Relaxed structures from a DFT study of gaseous AlCl3(NH3); name: amminetrichloroaluminium

They can include metastable forms and fragments. An ion may have rearranged or come apart. Learned potentials proposed many of the starting structures.

The neutral form of AlCl3(NH3) (1 Al, 3 Cl, 3 H and 1 N atoms, singlet), relaxed in ωB97X-D3(BJ):
8
pbc="F F F"
Al -0.5 -0.809 -0.248
Cl 0.295 -1.203 -2.161
Cl -2.481 -0.092 -0.184
Cl 0.073 -2.125 1.296
N 0.516 0.835 0.256
H 0.24 1.159 1.18
H 0.341 1.584 -0.409
H 1.516 0.65 0.27

The cation of AlCl3(NH3) (1 Al, 3 Cl, 3 H and 1 N atoms, charge +1, doublet), relaxed in ωB97X-D3(BJ):
8
pbc="F F F"
Al -0.674 -0.531 -0.257
Cl 0.251 -1.452 -1.989
Cl -2.587 0.164 -0.119
Cl 0.076 -2.427 0.481
N 0.559 0.851 0.376
H 0.361 1.118 1.343
H 0.476 1.71 -0.173
H 1.539 0.567 0.339

The anion of AlCl3(NH3) (1 Al, 3 Cl, 3 H and 1 N atoms, charge -1, doublet), relaxed in ωB97X-D3(BJ):
8
pbc="F F F"
Al -0.459 -0.751 -0.229
Cl 0.238 -1.307 -2.163
Cl -2.519 -0.209 -0.229
Cl -0.002 -2.21 1.254
N 0.528 0.862 0.263
H 0.278 1.235 1.19
H 0.388 1.65 -0.385
H 1.549 0.729 0.299
